Relaxed surfaces of CsKSnBi (Pbcm)

Miller indices refer to the conventional cell with roughly a = 7.3 Å, b = 14.4 Å, c = 6.6 Å. A slab's termination, or an adsorbate's site, needn't be the most stable one. Unless it was free, the lattice is the bulk crystal's, which may come from another functional.

A (110) slab (8 Bi, 8 Cs, 8 K and 8 Sn atoms), relaxed in r2SCAN+rVV10:
32
Lattice="6.5255 0 0 0 15.6526 0 0 0 28.4164" pbc="T T F"
Cs 1.631 10.564 8.252
K 1.631 4.254 8.359
Cs 4.894 8.023 9.339
Bi 4.894 11.935 9.75
K 1.631 14.136 9.944
Sn 3.372 1.699 10.084
Sn 6.416 1.699 10.084
Bi 4.894 4.362 10.195
Bi 1.631 8.444 11.435
Sn 0.131 11.034 12.042
Sn 3.132 11.034 12.042
K 4.894 14.66 12.226
Bi 1.631 1.043 12.496
Cs 1.631 4.863 12.553
K 4.894 7.746 13.278
Cs 4.894 2.844 13.754
Cs 1.631 13.576 14.662
K 1.631 8.674 15.138
Cs 4.894 11.557 15.863
Bi 4.894 15.377 15.92
K 1.631 1.76 16.19
Sn 3.394 5.386 16.374
Sn 6.394 5.386 16.374
Bi 4.894 7.976 16.981
Bi 1.631 12.058 18.221
Sn 0.109 14.722 18.332
Sn 3.153 14.722 18.332
K 4.894 2.284 18.473
Bi 1.631 4.485 18.666
Cs 1.631 8.397 19.077
K 4.894 12.166 20.058
Cs 4.894 5.857 20.164

A (100) slab (8 Bi, 8 Cs, 8 K and 8 Sn atoms), relaxed in r2SCAN+rVV10:
32
Lattice="6.5255 0 0 0 13.914 0 0 0 32.2808" pbc="T T F"
Cs 4.894 2.091 8.231
Cs 1.631 4.866 8.231
Bi 1.631 1.481 10.186
Bi 4.894 5.476 10.186
K 1.631 7.386 11.404
K 4.894 13.485 11.404
Sn 0 3.479 11.835
Sn 3.263 3.479 11.835
Sn 0 10.436 13.218
Sn 3.263 10.436 13.218
K 1.631 0.045 13.622
K 4.894 6.912 13.622
Bi 1.631 8.436 14.862
Bi 4.894 12.435 14.862
Cs 4.894 2.274 15.313
Cs 1.631 4.683 15.313
Cs 4.894 9.231 16.968
Cs 1.631 11.64 16.968
Bi 1.631 1.479 17.419
Bi 4.894 5.478 17.419
K 1.631 7.002 18.659
K 4.894 13.869 18.659
Sn 0 3.479 19.063
Sn 3.263 3.479 19.063
Sn 0 10.436 20.446
Sn 3.263 10.436 20.446
K 1.631 0.429 20.876
K 4.894 6.528 20.876
Bi 1.631 8.438 22.095
Bi 4.894 12.433 22.095
Cs 4.894 9.048 24.05
Cs 1.631 11.823 24.05

A (230) slab (16 Bi, 16 Cs, 16 K and 16 Sn atoms), relaxed in r2SCAN+rVV10 with the first 42 atoms held:
64
Lattice="6.5255 0 0 0 35.1714 0 0 0 31.6145" pbc="T T F"
Bi 1.631 23.395 12.433
K 4.894 21.522 12.514
Sn 0 8.604 12.772
Sn 3.263 8.604 12.772
Bi 4.894 11.172 12.819
Bi 1.631 15.135 13.123
Sn 0 17.703 13.169
Sn 3.263 17.703 13.169
K 1.631 4.786 13.428
Bi 4.894 2.912 13.508
Cs 4.894 25.332 13.606
Cs 4.894 34.266 13.789
K 1.631 31.5 13.863
K 4.894 14.585 14.916
Cs 1.631 11.819 14.989
Cs 1.631 20.753 15.172
Bi 1.631 8.001 15.27
K 4.894 6.128 15.35
Sn 0 28.382 15.609
Sn 3.263 28.382 15.609
Bi 4.894 30.95 15.655
Sn 0 2.31 16.006
Sn 3.263 2.31 16.006
Bi 1.631 34.913 15.959
Bi 4.894 22.69 16.345
K 1.631 24.564 16.264
Cs 4.894 9.939 16.442
Cs 4.894 18.873 16.625
K 1.631 16.107 16.699
Cs 1.631 31.597 17.826
K 4.894 34.363 17.752
Cs 1.631 5.359 18.008
Bi 1.631 27.779 18.106
K 4.894 25.906 18.186
Sn 0 12.988 18.445
Sn 3.263 12.988 18.445
Bi 4.894 15.557 18.492
Bi 1.631 19.519 18.796
Sn 0 22.088 18.842
Sn 3.263 22.088 18.842
K 1.631 9.17 19.101
Bi 4.894 7.297 19.181
K 1.631 25.873 7.77
Cs 1.631 16.582 9.491
Bi 4.894 26.282 9.686
Sn 3.347 23.673 9.925
Sn 6.441 23.673 9.925
K 1.631 20.451 10.434
Bi 4.894 18.306 10.674
K 1.631 11.216 10.951
Cs 4.894 14.445 10.987
Cs 1.631 27.28 11.841
Cs 1.631 1.129 12.251
Cs 4.894 29.563 19.363
Cs 4.894 3.412 19.774
Cs 1.631 16.247 20.628
K 4.894 19.476 20.664
Bi 1.631 12.385 20.941
K 4.894 10.241 21.18
Sn 0.084 7.019 21.69
Sn 3.179 7.019 21.69
Bi 1.631 4.41 21.928
Cs 4.894 14.109 22.124
K 4.894 4.819 23.844

A (010) slab (4 Bi, 4 Cs, 4 K and 4 Sn atoms), relaxed in r2SCAN+rVV10:
16
Lattice="6.5255 0 0 0 7.1696 0 0 0 30.4073" pbc="T T F"
K 1.631 4.25 8.86
Bi 4.894 5.542 9.716
Cs 1.631 0.695 10.456
Sn 3.411 4.12 11.974
Sn 6.377 4.12 11.974
Cs 4.894 0.651 12.864
Bi 1.631 5.875 13.699
K 1.631 2.395 14.928
K 4.894 4.775 15.479
Bi 4.894 1.294 16.708
Cs 1.631 6.518 17.543
Sn 0.149 3.05 18.433
Sn 3.114 3.05 18.433
Cs 4.894 6.475 19.951
Bi 1.631 1.627 20.691
K 4.894 2.92 21.548

A (120) slab (12 Bi, 12 Cs, 12 K and 12 Sn atoms), relaxed in r2SCAN+rVV10 with the first 32 atoms held:
48
Lattice="6.5255 0 0 0 19.9803 0 0 0 34.8018" pbc="T T F"
Cs 4.894 1.636 12.717
Bi 1.631 10.662 12.919
K 1.631 18.889 13.183
K 4.894 8.82 13.264
Cs 4.894 12.747 13.804
Sn 0 5.133 14.455
Sn 3.263 5.133 14.455
Bi 1.631 2.584 14.774
Bi 4.894 18.599 15.035
Sn 0 16.05 15.354
Sn 3.263 16.05 15.354
Cs 1.631 8.436 16.005
K 1.631 12.363 16.545
K 4.894 2.294 16.626
Bi 4.894 10.52 16.89
Cs 1.631 19.547 17.092
Cs 4.894 6.781 17.71
Bi 1.631 15.808 17.911
K 1.631 4.054 18.176
K 4.894 13.965 18.257
Cs 4.894 17.892 18.797
Sn 0 10.279 19.448
Sn 3.263 10.279 19.448
Bi 1.631 7.729 19.767
Bi 4.894 3.764 20.028
Sn 0 1.215 20.347
Sn 3.263 1.215 20.347
Cs 1.631 13.581 20.997
K 1.631 17.509 21.538
K 4.894 7.44 21.619
Bi 4.894 15.666 21.883
Cs 1.631 4.712 22.085
K 1.631 12.471 7.962
Bi 4.894 13.139 9.789
Sn 3.352 10.592 10.399
Sn 6.436 10.592 10.399
Cs 1.631 3.518 10.934
K 1.631 7.467 11.358
Cs 1.631 14.44 11.791
Bi 4.894 5.394 11.9
Bi 1.631 0.954 22.902
Cs 4.894 11.888 23.011
K 4.894 18.862 23.444
Cs 4.894 2.83 23.867
Sn 0.089 15.736 24.403
Sn 3.173 15.736 24.403
Bi 1.631 13.189 25.013
K 4.894 13.858 26.84

A (111) slab (12 Bi, 12 Cs, 12 K and 12 Sn atoms), relaxed in r2SCAN+rVV10:
48
Lattice="9.6946 0 0 4.3924 14.7272 0 0 0 29.3049" pbc="T T F"
K 12.733 13.087 8.275
K 10.678 5.96 8.391
Cs 6.77 3.416 8.629
Sn 11.851 9.381 8.721
Bi 9.694 11.201 9.192
Sn 0.733 1.668 9.41
Cs 6.082 9.974 9.473
Cs 4.496 0.01 10.027
Bi 3.005 3.47 9.961
Bi 7.712 6.662 10.431
Sn 9.92 8.729 10.929
Bi 5.289 13.673 10.872
Cs 3.851 6.928 11.356
Sn 8.322 0.87 11.481
K 12.104 11.636 12.002
K 9.973 4.432 12.16
K 5.914 3.97 12.706
K 8.151 11.526 12.813
Cs 2.467 1.492 13.253
Sn 7.524 7.661 13.265
Bi 5.214 9.528 13.807
Sn 10.475 14.645 13.958
Bi 8.37 1.867 14.365
Cs 11.226 8.377 14.569
Cs 4.681 13.17 14.736
Bi 3.145 4.953 14.94
Sn 5.432 6.902 15.347
Bi 10.693 12.019 15.498
Sn 8.383 13.886 16.04
Cs 9.047 5.328 16.052
K 7.756 10.021 16.492
K 5.6 2.85 16.599
K 1.541 2.388 17.145
K 3.803 9.911 17.303
Sn 3.192 5.951 17.824
Cs 12.055 14.619 17.949
Bi 10.618 7.874 18.433
Sn 5.987 12.818 18.376
Bi 3.803 0.158 18.874
Bi 8.509 3.351 19.344
Cs 7.019 6.81 19.278
Cs 9.825 11.573 19.832
Sn 10.781 5.152 19.895
Bi 6.213 10.346 20.113
Sn 4.056 12.166 20.584
Cs 4.744 3.404 20.676
K 0.837 0.86 20.914
K 3.174 8.46 21.03

A (021) slab (12 Bi, 12 Cs, 12 K and 12 Sn atoms), relaxed in r2SCAN+rVV10:
48
Lattice="7.1696 0 0 0 19.0769 0 0 0 30.6584" pbc="T T F"
Cs 6.884 5.77 8.164
Cs 0.488 15.22 8.432
Sn 3.313 7.275 8.698
K 2.474 11.022 9.483
K 4.782 1.689 9.691
Bi 1.298 2.69 10.34
Bi 5.842 12.261 10.292
Sn 4.119 14.777 10.57
Sn 2.97 5.21 10.699
Bi 5.601 17.31 10.803
Bi 1.431 7.816 10.963
K 4.98 8.9 11.562
K 2.175 18.376 11.601
Cs 6.39 5.089 12.545
Cs 0.721 14.653 12.523
Sn 2.903 3.007 12.934
Sn 4.269 12.654 12.852
Cs 6.367 1.035 13.339
Cs 0.81 10.717 13.305
K 4.749 16.406 14.23
K 2.428 6.888 14.298
Bi 5.849 7.929 15.171
Bi 1.325 17.367 15.223
Sn 4.245 10.518 15.273
Sn 2.925 0.85 15.385
Bi 5.845 13.078 15.436
Bi 1.32 3.44 15.487
K 4.741 4.48 16.361
K 2.421 14.039 16.428
Cs 0.803 10.333 17.32
Cs 6.36 0.651 17.353
Sn 4.266 8.361 17.724
Sn 2.901 17.791 17.806
Cs 0.779 6.279 18.113
Cs 6.448 15.792 18.136
K 2.19 2.469 19.096
K 4.995 12.069 19.058
Bi 5.738 3.553 19.695
Bi 1.569 13.135 19.856
Sn 4.2 6.158 19.96
Sn 3.051 15.668 20.089
Bi 5.871 8.678 20.318
Bi 1.328 18.184 20.366
K 2.387 9.679 20.968
K 4.696 0.346 21.175
Sn 3.857 4.093 21.96
Cs 6.681 15.225 22.227
Cs 0.286 5.598 22.495

A (001) slab (16 Bi, 16 Cs, 16 K and 16 Sn atoms), relaxed in r2SCAN+rVV10:
64
Lattice="13.914 0 0 0 14.3392 0 0 0 29.431" pbc="T T F"
Cs 9.247 1.502 8.677
Cs 2.29 5.668 8.677
Sn 3.101 9.415 8.656
Sn 10.058 12.094 8.656
Cs 9.385 8.019 9.325
Cs 2.428 13.49 9.325
Bi 5.462 8.359 9.823
Bi 12.419 13.15 9.823
Bi 5.618 1.292 9.92
Bi 12.575 5.878 9.92
K 13.551 2.436 9.999
K 6.594 4.733 9.999
K 13.674 9.537 10.025
K 6.717 11.972 10.025
Sn 3.465 2.779 11.277
Sn 10.422 4.39 11.277
Sn 3.628 10.275 11.402
Sn 10.585 11.234 11.402
Bi 1.424 1.113 12.861
Bi 8.381 6.056 12.861
Cs 11.439 0.764 13.008
K 7.231 2.406 12.989
K 0.274 4.763 12.989
Cs 4.482 6.405 13.008
Cs 11.72 7.885 13.138
Cs 4.763 13.624 13.138
K 6.904 9.416 13.245
K 13.861 12.092 13.245
Bi 1.684 8.909 13.269
Bi 8.641 12.6 13.269
Sn 3.294 3.018 14.277
Sn 10.251 4.151 14.277
Sn 3.663 10.188 15.154
Sn 10.62 11.321 15.154
Bi 5.273 1.739 16.162
K 0.053 2.247 16.186
K 7.01 4.923 16.186
Bi 12.23 5.43 16.162
Cs 9.151 0.715 16.293
Cs 2.194 6.454 16.293
Cs 9.432 7.934 16.423
K 13.64 9.576 16.442
K 6.683 11.933 16.442
Cs 2.475 13.575 16.423
Bi 5.533 8.283 16.57
Bi 12.49 13.226 16.57
Sn 3.329 3.105 18.029
Sn 10.286 4.064 18.029
Sn 3.492 9.949 18.154
Sn 10.449 11.56 18.154
K 7.197 2.367 19.406
K 0.24 4.802 19.406
K 7.32 9.606 19.432
K 0.363 11.903 19.432
Bi 1.339 8.462 19.511
Bi 8.296 13.047 19.511
Bi 1.496 1.19 19.608
Bi 8.453 5.98 19.608
Cs 11.486 0.849 20.106
Cs 4.529 6.32 20.106
Sn 3.856 2.245 20.775
Sn 10.813 4.924 20.775
Cs 11.624 8.671 20.754
Cs 4.667 12.838 20.754
